Relaxed structures: amorphous Zn60Si22Sn18 oxide

A learned potential made each cell by melting and quenching, and DFT then relaxed it at 0 K.

A cell of the glass, with its volume free (O59Si9Sn8Zn25), relaxed in r2SCAN+rVV10:
101
Lattice="10.8199 0 0 0 10.8199 0 0 0 10.8199" pbc="T T T"
O 6.177 5.971 0.106
Sn 6.075 10.307 0.448
Zn 4.664 4.898 0.494
Si 9.784 6.467 0.504
O 0.55 1.817 0.692
Zn 1.826 6.114 0.729
O 10.266 10.067 0.877
O 5.03 8.675 1.038
O 2.039 4.169 1.199
O 8.673 7.36 1.253
Sn 6.623 7.453 1.292
Zn 0.178 3.719 1.429
O 10.789 5.832 1.635
Zn 0.854 0.146 1.718
O 3.474 2.098 1.751
Zn 3.389 8.684 1.953
O 2.731 10.509 1.964
Zn 9.232 9.134 2.09
O 7.264 9.385 2.074
O 5.369 0.449 2.198
O 2.477 7.052 2.33
Si 2.947 3.55 2.377
O 4.246 4.525 2.474
Si 3.809 0.723 2.633
O 9.814 3.29 2.789
O 6.017 6.695 3.038
Zn 4.079 6.338 3.277
Zn 0.646 6.699 3.371
O 7.853 0.903 3.474
Zn 9.647 1.474 3.57
O 0.283 0.213 3.689
O 2.086 3.173 3.681
O 9.876 8.183 3.723
Sn 6.421 10.254 3.747
O 8.321 5.381 3.751
O 4.497 9.25 3.787
Si 9.442 4.265 4.075
O 3.684 0.999 4.213
Zn 6.439 5.332 4.404
Zn 8.217 7.305 4.397
Zn 1.79 1.171 4.562
O 10.764 5.159 4.564
O 1.512 7.879 4.693
Zn 7.287 2.2 4.821
O 7.456 9.052 4.973
O 9.03 3.1 5.139
Sn 0.048 9.222 5.144
Zn 1.26 3.883 5.239
O 4 6.729 5.188
Sn 3.284 8.635 5.273
O 6.172 3.672 5.386
O 6.289 0.564 5.479
O 7.034 6.609 5.844
O 1.787 10.14 5.787
O 1.186 2.125 6.212
Zn 4.586 0.573 6.304
Zn 8.003 10.465 6.324
O 9.976 10.595 6.359
Zn 6.12 8.219 6.474
Zn 3.605 5.635 6.707
O 4.466 9.311 6.719
O 1.867 4.742 6.813
O 10.489 7.776 6.808
Si 5.84 3.583 6.995
Zn 0.448 5.965 6.963
O 4.263 3.837 7.14
Zn 8.153 5.788 7.121
Sn 0.95 0.501 7.34
O 3.154 0.88 7.542
O 6.184 2.088 7.619
Zn 2.643 2.932 7.581
O 7.066 9.562 7.751
O 6.681 4.635 7.883
O 9.722 5.015 7.898
O 4.508 6.717 8.12
O 1.887 7.111 8.291
O 7.786 7.13 8.543
Sn 0.262 8.297 8.698
O 1.352 9.916 8.665
Zn 3.62 10.15 8.654
Si 7.818 8.692 8.889
O 10.693 1.303 8.965
Zn 6.131 6.108 9.039
O 9.335 9.302 9.071
Si 3.314 7.175 9.157
Si 9.431 4.284 9.327
O 8.428 3.04 9.351
O 2.24 2.439 9.476
Sn 6.652 2.2 9.556
O 3.506 8.645 9.742
O 0.061 3.784 9.934
O 4.945 0.529 9.964
Si 0.717 2.28 9.978
Zn 9.472 0.163 10.233
O 3.279 6.027 10.332
O 7.034 8.801 10.31
O 5.232 3.255 10.416
O 0.071 7.231 10.385
Zn 3.757 1.993 10.535
O 8.992 5.339 10.487
O 7.574 0.739 10.583

A cell of the glass, with its volume free (O57Si9Sn7Zn25), relaxed in r2SCAN+rVV10:
98
Lattice="10.6688 0 0 0 10.6688 0 0 0 10.6688" pbc="T T T"
O 0.22 1.171 0.005
O 4.405 5.312 0.329
O 2.267 9.034 0.301
O 9.867 4.106 0.379
O 7.508 5.343 0.592
O 1.937 6.115 0.765
Zn 6.607 10.015 0.811
Sn 0.738 7.782 0.939
O 8.243 0.581 1.084
Sn 5.969 3.914 1.079
O 9.664 6.717 1.074
Si 9.086 5.174 1.275
O 2.635 1.529 1.45
O 7.028 8.235 1.566
O 7.635 3.106 1.811
O 10.212 9.273 1.846
Zn 2.993 10.144 1.785
Zn 0.557 0.975 1.884
O 4.936 10.084 1.922
O 4.934 2.497 2.234
Zn 3.704 5.428 2.229
Si 8.24 1.693 2.274
Zn 8.693 7.999 2.426
Si 3.363 2.404 2.637
O 9.785 1.941 2.738
O 3.862 7.249 2.725
O 2.714 3.868 2.822
O 5.716 5.049 2.798
Zn 5.455 8.3 2.753
O 9.202 5.074 2.933
O 1.414 7.879 2.894
Zn 5.458 0.764 3.215
O 1.533 10.621 3.203
O 7.37 1.021 3.441
Zn 7.501 4.958 3.768
Si 2.669 7.348 3.836
Sn 0.183 9.28 3.853
O 3.423 1.601 4.056
O 9.661 7.694 4.133
Zn 10.608 6 4.291
O 2.017 5.94 4.368
O 6.503 8.574 4.371
Zn 9.73 1.761 4.626
Zn 5.031 4.764 4.715
Zn 2.058 3.981 4.771
O 9.307 10.456 4.77
O 2.93 8.522 4.876
Zn 7.274 10.331 5.008
O 5.486 0.39 5.141
Zn 1.914 0.704 5.127
O 6.725 3.713 5.061
O 0.877 2.441 5.189
O 4.867 6.58 5.213
O 7.534 6.361 5.335
Si 6.279 7.367 5.439
O 3.783 3.738 5.74
O 0.857 9.801 5.792
Sn 4.651 1.971 5.865
O 0.015 5.223 6.128
O 8.782 2.444 6.163
Zn 3.847 8.084 6.43
Si 7.435 3.326 6.492
Zn 8.961 6.048 6.613
O 3.16 0.908 6.745
Zn 10.573 3.231 6.671
Sn 9.751 9.863 6.71
O 5.836 8.005 6.909
O 7.77 10.006 6.95
O 6.171 2.481 7.16
O 9.734 7.932 7.28
O 7.903 4.56 7.444
O 3.112 9.086 7.946
Zn 0.976 5.44 8.027
Si 3.556 10.659 8.046
O 5.171 0.076 8.199
O 10.243 0.083 8.423
O 0.288 3.623 8.445
Sn 6.555 9.166 8.362
O 9.902 6.013 8.878
O 2.668 6.167 8.937
Si 9.577 7.585 8.891
Zn 6.345 1.708 8.957
Zn 9.039 4.176 9.091
O 8.189 2.426 9.249
O 8.013 7.885 9.244
O 2.809 0.635 9.334
Zn 3.48 8.047 9.628
Zn 1.145 10.261 9.678
O 7.239 10.531 9.671
O 5.409 8.201 9.782
O 0.022 8.408 9.761
Sn 9.042 0.818 9.895
O 2.452 3.752 10.235
O 5.355 2.705 10.258
Zn 0.656 3.089 10.273
Si 2.869 5.314 10.335
Zn 3.533 2.117 10.372
Zn 6.781 7.076 10.663

A cell of the glass, with its volume free (O59Si9Sn8Zn25), relaxed in r2SCAN+rVV10:
101
Lattice="10.7003 0 0 0 10.7003 0 0 0 10.7003" pbc="T T T"
O 0.434 10.452 0.036
O 8.587 8.741 0.106
Zn 4.274 6.546 0.35
Zn 9.225 10.52 0.363
O 0.583 7.318 0.525
O 5.415 8.437 0.479
Si 7.521 2.163 0.626
O 5.844 5.532 0.565
O 2.967 10.461 0.593
O 3.729 2.43 0.702
O 2.858 5.136 0.757
O 8.747 6.003 0.783
Sn 1.951 3.352 1.037
Zn 5.115 3.748 0.965
O 0.004 3.551 1.066
Si 1.487 10.546 1.253
O 6.72 1.033 1.447
Zn 4.756 0.71 1.507
O 1.355 1.392 1.846
O 8.226 3.063 1.771
Zn 8.479 7.809 1.773
Sn 9.4 4.643 2.12
Si 5.525 8.518 2.119
O 9.379 0.196 2.331
Zn 0.899 7.353 2.425
Zn 10.164 1.948 2.474
Zn 6.353 5.702 2.519
O 1.243 9.538 2.51
O 6.752 7.585 2.623
O 4.121 7.783 2.574
O 5.505 4.035 2.923
O 5.662 9.941 2.852
Zn 7.496 0.458 3.123
O 0.215 5.558 3.123
O 9.705 7.995 3.226
O 3.994 1.265 3.303
O 2.101 3.59 3.327
O 8.043 5.26 3.488
Zn 2.175 1.288 3.727
Zn 4.049 3.243 3.833
O 10.205 3.315 3.843
Sn 10.353 9.825 3.866
O 2.088 6.961 3.962
Si 0.786 4.317 4.093
Si 3.553 7.55 4.115
O 7.258 1.879 4.527
Zn 6.853 3.745 4.499
Zn 8.85 6.695 4.469
O 0.576 0.801 4.566
Zn 4.677 10.603 4.552
O 8.552 10.197 4.716
O 4.616 6.473 4.763
O 3.54 8.967 4.948
O 0.564 8.775 5.411
O 1.005 4.829 5.615
O 4.488 3.01 5.654
Zn 0.914 6.781 5.678
O 6.729 5.159 5.887
O 3.279 0.614 5.966
Si 5.653 6.343 6.02
Sn 7.695 0.694 6.056
O 6.544 7.721 6.057
O 5.95 10.312 6.062
O 9.515 6.754 6.211
Zn 0.372 1.531 6.349
Sn 2.189 9.627 6.483
Si 3.574 2.133 6.607
O 2.035 2.621 6.809
Zn 9.742 8.654 6.918
O 2.41 7.586 7
Si 6.529 9.056 6.977
Zn 8.352 5.622 7.271
O 8.056 9.598 7.269
O 0.517 10.531 7.277
O 10.235 2.853 7.433
O 4.797 6.331 7.395
O 7.45 1.725 7.657
Sn 1.074 3.954 8.022
Si 3.309 6.612 7.966
O 4.233 2.085 8.102
O 2.645 5.165 8.194
O 5.75 8.876 8.37
O 8.116 4.351 8.611
O 10.626 8.163 8.564
O 2.775 10.141 8.559
Zn 8.842 2.631 8.71
Zn 6.037 1.649 8.886
O 7.943 6.904 8.946
Zn 0.844 9.735 9.056
O 0.194 5.35 9.222
O 3.387 7.308 9.471
Zn 4.251 9.266 9.634
Sn 3.208 1.242 9.655
O 1.74 2.678 9.68
Zn 6.966 8.374 9.797
Sn 9.747 7.006 9.901
O 5.027 0.435 10.026
Zn 7.212 5.211 9.974
Zn 1.718 6.111 10.232
O 8.615 1.491 10.313
O 6.465 2.986 10.397

A cell of the glass, with its volume free (O59Si10Sn7Zn25), relaxed in r2SCAN+rVV10:
101
Lattice="10.7879 0 0 0 10.7879 0 0 0 10.7879" pbc="T T T"
O 10.554 4.464 0.161
Zn 0.54 6.203 0.31
O 2.734 3.42 0.532
Si 3.393 4.907 0.727
Zn 10.283 9.137 0.669
O 3.003 8.505 0.776
Zn 6.273 5.493 1.242
Zn 3.566 1.825 1.327
O 2.181 5.882 1.293
O 7.966 4.29 1.431
O 9.537 1.291 1.535
O 5.028 9.999 1.576
O 4.526 4.862 1.905
Si 3.531 9.535 1.914
O 2.684 0.143 2.042
O 8.732 9.022 2.058
Sn 6.749 9.076 2.115
O 6.285 7.121 2.194
O 0.271 9.777 2.511
Zn 2.709 6.847 2.845
Si 8.538 4.32 2.945
O 7.346 0.292 2.98
O 4.507 2.28 3.027
Sn 9.325 10.715 2.988
Zn 6.573 1.96 3.326
O 9.936 3.582 3.308
O 8.755 5.891 3.332
O 3.278 8.651 3.259
Sn 1.602 10.614 3.745
O 7.315 3.657 3.795
Zn 4.08 4.407 3.774
O 0.311 1.347 3.922
Zn 6.171 7.047 4.142
O 5.995 8.969 4.057
O 2.673 5.746 4.37
Si 4.149 1.796 4.58
Si 10.38 2.662 4.567
O 3.257 0.463 4.711
O 5.512 5.407 4.844
Si 9.107 6.416 4.838
O 10.477 7.248 4.892
O 5.652 1.444 5.143
O 9.386 10.299 5.075
O 8.985 2.057 5.232
O 1.57 9.279 5.176
O 3.49 3.065 5.317
Zn 3.536 8.924 5.277
O 7.829 7.283 5.36
Zn 6.254 10.251 5.397
Zn 7.05 4.424 5.616
Zn 1.493 6.785 5.586
O 0.47 3.388 5.707
O 9.056 5.06 5.778
Zn 10.588 8.955 5.876
Zn 4.062 5.693 6.045
Si 8.976 0.7 6.168
O 3.169 7.353 6.526
O 4.805 9.62 6.63
O 7.477 0.355 6.689
Zn 6.311 1.948 6.982
Zn 2.747 2.846 7.247
Sn 10.49 4.472 7.211
Zn 7.447 7.218 7.212
O 6.611 3.802 7.347
O 0.591 6.26 7.311
O 9.942 0.995 7.4
Zn 3.638 0.015 7.54
O 2.042 0.957 7.713
O 3.758 4.64 7.651
O 0.19 9.161 7.71
O 5.769 6.593 7.836
Zn 4.513 8.019 7.782
O 4.578 1.77 7.955
O 1.296 3.844 8.339
Zn 2.304 5.728 8.397
O 9.087 4.969 8.487
O 8.368 8.244 8.457
Sn 0.492 0.114 8.62
Zn 10.408 7.577 8.624
Sn 5.491 4.802 8.782
O 3.679 9.144 9.16
Zn 7.781 10 9.151
O 6.345 0.487 9.321
Si 5.219 1.67 9.485
O 1.775 7.181 9.595
O 5.689 3.148 9.944
O 0.321 1.548 10.111
O 8.56 2.319 10.053
Si 2.392 8.608 10.052
O 9.415 10.54 10.096
Zn 1.143 3.281 10.217
O 4.075 5.511 10.166
O 7.044 5.553 10.156
Zn 7.897 7.389 10.216
O 1.201 9.701 10.172
Sn 8.683 4.262 10.298
Zn 5.173 9.914 10.326
O 4.151 0.993 10.495
O 9.907 7.404 10.587
Si 9.593 1.277 10.727
O 6.817 8.908 10.771

A cell of the glass, with its volume free (O59Si9Sn8Zn25), relaxed in r2SCAN+rVV10:
101
Lattice="10.7361 0 0 0 10.7361 0 0 0 10.7361" pbc="T T T"
Sn 6.044 7.892 0.097
O 2.446 9.927 0.135
Zn 6.565 4.643 0.418
O 10.214 8.253 0.38
Si 3.375 2.801 0.539
O 7.992 3.16 0.491
O 2.199 6.806 0.517
O 8.38 10.137 0.467
O 10.552 5.138 0.684
O 5.066 6.066 0.695
O 1.892 2.268 0.832
O 4.731 8.989 1.148
Si 9.795 9.621 1.203
O 10.644 0.252 1.274
Zn 7.439 1.649 1.405
Zn 2.8 8.44 1.371
Zn 1.774 0.494 1.559
O 5.784 0.736 1.675
Zn 9.17 4.209 1.697
Sn 0.45 6.713 1.714
O 4.222 2.908 1.969
O 7.434 5.229 1.997
O 7.082 7.869 2.012
O 1.035 8.559 2.439
Zn 4.524 6.155 2.492
Si 4.666 1.448 2.639
O 3.432 0.373 2.67
Si 7.851 6.607 2.728
Zn 9.99 1.472 2.819
O 9.311 9.31 2.753
O 9.457 6.633 2.858
Zn 7.441 9.857 2.886
O 8.094 1.018 3.084
O 9.993 3.322 3.138
O 3.572 7.743 3.171
Zn 4.44 9.453 3.164
O 1.367 5.824 3.389
O 0.433 0.553 4.017
O 5.226 1.834 4.103
Sn 0.147 9.345 4.128
Zn 0.224 4.499 4.22
O 4.327 5.488 4.242
O 6.04 9.646 4.186
O 7.218 6.378 4.29
Zn 7.195 1.775 4.625
Zn 4.819 3.675 4.562
Sn 2.625 6.801 4.727
O 6.975 3.693 4.807
Si 7.567 5.082 5.323
O 1.418 8.346 5.265
Zn 0.896 1.604 5.578
O 9.165 5.265 5.552
Zn 5.617 6.948 5.592
O 9.67 9.272 5.708
O 2.46 0.578 5.815
Si 6.339 9.865 5.79
O 7.431 0.332 5.949
O 0.618 3.6 5.978
O 3.703 3.361 6.128
O 3.928 7.51 6.111
O 1.511 5.947 6.304
O 6.846 8.397 6.346
O 6.621 5.489 6.642
Zn 8.648 7.945 6.579
O 4.975 10.161 6.582
Zn 9.118 10.723 6.905
Sn 3.811 1.114 7.037
Zn 1.013 7.791 7.09
O 10.368 1.388 7.169
Sn 2.257 4.193 7.194
Sn 10.231 5.009 7.252
Zn 5.213 4.074 7.467
O 5.416 2.109 7.567
O 9.903 7.024 7.722
Zn 4.142 8.624 7.686
O 2.08 2.243 8.09
O 3.713 5.212 8.138
O 8.7 4.27 8.233
Si 0.625 1.525 8.464
O 0.936 4.789 8.628
Zn 7.294 5.55 8.594
O 2.019 8.356 8.601
O 8.703 9.597 8.59
O 3.55 10.459 8.643
O 0.873 10.728 8.928
O 4.673 7.576 9.305
Si 2.162 9.829 9.271
O 7.597 1.199 9.378
Zn 5.93 2.233 9.398
O 6.053 4.222 9.371
Zn 8.775 2.799 9.465
Zn 9.318 7.803 9.464
O 10.625 2.373 9.618
Si 7.76 10.357 9.676
O 6.273 9.714 9.829
Sn 3.523 6.051 9.94
O 7.568 6.957 9.877
O 4.294 1.81 10.36
Zn 0.903 3.845 10.483
O 3.025 4.238 10.633
Zn 4.588 10.606 10.716

A cell of the glass, with its volume free (O57Si9Sn7Zn25), relaxed in r2SCAN+rVV10:
98
Lattice="10.5599 0 0 0 10.5599 0 0 0 10.5599" pbc="T T T"
Zn 6.153 1.54 0.214
O 0.086 1.287 0.34
Zn 2.425 8.333 0.25
O 2.591 6.417 0.432
Zn 9.96 10.041 0.427
O 4.629 4.373 0.744
Zn 4.51 6.313 0.779
O 0.209 5.41 0.947
O 8.415 6.589 1.063
O 3.184 1.464 1.235
Zn 6.549 4.313 1.218
Zn 1.393 2.37 1.338
O 8.702 3.829 1.296
Si 9.324 5.331 1.624
O 5.948 2.301 1.963
O 2.697 9.126 2.074
O 9.658 9.211 2.13
Zn 3.965 3.202 2.186
Zn 1.764 5.612 2.187
Zn 8.179 8.038 2.438
Zn 9.136 2.475 2.578
O 2.072 3.761 2.642
Zn 0.885 8.677 2.575
Zn 3.344 0.252 2.749
O 8.012 0.891 2.828
O 6.809 5.298 2.826
O 4.397 6.474 2.759
O 5.441 0.003 3.091
Si 6.485 1.296 3.133
O 6.455 8.168 3.063
O 0.34 1.762 3.157
O 9.511 5.493 3.248
Zn 9.909 0.078 3.542
O 1.393 6.97 3.531
Zn 3.181 7.753 3.485
Si 5.499 5.65 3.654
O 4.663 4.242 3.885
Si 5.728 9.195 4.026
O 3.375 1.812 4.053
Sn 1.605 2.757 4.43
O 8.736 3.23 4.426
O 0.803 9.548 4.352
O 6.309 1.942 4.612
Si 9.566 4.596 4.621
O 4.291 8.795 4.652
O 8.773 8.109 4.809
O 0.522 4.269 5.044
Zn 0.26 7.659 4.97
O 5.893 6.276 5.163
Sn 4.648 2.883 5.315
O 6.684 9.667 5.263
O 9.108 0.219 5.386
Si 8.243 9.425 5.642
Zn 8.051 1.961 5.682
Zn 7.702 6.751 5.782
O 9.095 5.472 5.896
O 2.849 3.773 6.021
O 1.454 1.523 6.139
O 3.315 6.333 6.241
Zn 0.583 10.187 6.173
Zn 3.487 8.319 6.43
O 4.242 1.472 6.726
O 5.756 3.876 6.697
O 0.502 8.209 6.804
O 2.595 9.894 6.809
Si 2.746 0.904 7
Si 2.648 5.052 7.037
Sn 5.274 5.85 7.13
O 8.329 9.047 7.221
O 7.397 1.497 7.385
Zn 9.937 5.013 7.576
O 7.083 6.45 7.678
O 4.779 7.824 7.837
Zn 5.755 2.281 7.915
O 1.283 5.279 7.85
O 10.09 0.227 8.246
O 3.802 4.91 8.26
O 9.749 3.279 8.467
Sn 10.191 8.418 8.524
Sn 7.978 0.024 8.602
O 2.332 1.209 8.568
O 9.565 6.495 8.871
O 6.113 9.939 9.002
Sn 0.508 1.914 9.059
Si 5.176 8.646 9.204
O 4.83 2.042 9.539
Sn 7.694 6.656 9.652
Zn 8.373 3.244 9.815
Zn 3.673 3.617 9.805
O 8.601 8.919 9.772
O 7.132 4.729 9.893
Zn 1.313 5.327 9.887
O 3.853 9.277 9.907
O 1.713 3.366 10.031
Zn 3.515 0.621 10.087
O 0.771 8.887 10.063
O 7.915 1.348 10.152
O 5.836 7.455 10.201
